Relaxed crystal structures

TiAg (P4/mmm), relaxed in r2SCAN:
{"group": "P4/mmm", "cell": {"a": 2.853, "c": 4.197}, "sites": [["Ti", "1a", 0, 0, 0], ["Ag", "1d", 0.5, 0.5, 0.5]]}

SrAg (Pm-3m), relaxed in r2SCAN:
{"group": "Pm-3m", "cell": {"a": 3.897}, "sites": [["Sr", "1a", 0, 0, 0], ["Ag", "1b", 0.5, 0.5, 0.5]]}

ZrAg (Cmcm), relaxed in r2SCAN:
{"group": "Cmcm", "cell": {"a": 2.894, "b": 11.53, "c": 4.775}, "sites": [["Zr", "4c", 0, 0.1637, 0.25], ["Ag", "4c", 0, 0.4304, 0.25]]}

TiAg (P4/mmm), relaxed in r2SCAN:
{"group": "P4/mmm", "cell": {"a": 2.86, "c": 12.6}, "sites": [["Ti", "1a", 0, 0, 0], ["Ti", "2h", 0.5, 0.5, 0.1603], ["Ag", "2g", 0, 0, 0.3316], ["Ag", "1d", 0.5, 0.5, 0.5]]}

TiAg (P4/nmm), relaxed in r2SCAN:
{"group": "P4/nmm", "origin": 2, "cell": {"a": 2.936, "c": 16.032}, "sites": [["Ti", "2c", 0.25, 0.25, 0.5671], ["Ti", "2c", 0.25, 0.25, 0.3138], ["Ag", "2c", 0.25, 0.25, 0.8117], ["Ag", "2c", 0.25, 0.25, 0.0625]]}
